Relaxed crystal structures

Ba2Cu2O3 (C2/m), relaxed in r2SCANh:
{"group": "C2/m", "cell": {"a": 13.301, "b": 4.064, "c": 5.603, "beta": 103.18}, "sites": [["Ba", "4i", 0.3659, 0, 0.7041], ["Cu", "4i", 0.0845, 0, 0.7888], ["O", "2a", 0, 0, 0], ["O", "4i", 0.1698, 0, 0.5905]]}

Ba3Hf2O7 (I4/mmm), relaxed in r2SCANh:
{"group": "I4/mmm", "cell": {"a": 4.167, "c": 21.779}, "sites": [["Ba", "2a", 0, 0, 0], ["Ba", "4e", 0, 0, 0.1861], ["Hf", "4e", 0, 0, 0.4032], ["O", "2b", 0, 0, 0.5], ["O", "4e", 0, 0, 0.3079], ["O", "8g", 0, 0.5, 0.0958]]}

RbCuO2 (Cmcm), relaxed in r2SCANh:
{"group": "Cmcm", "cell": {"a": 4.817, "b": 11.893, "c": 5.382}, "sites": [["Rb", "4c", 0, 0.1927, 0.25], ["Cu", "4c", 0, 0.4982, 0.25], ["O", "8f", 0, 0.3982, -0.0036]]}
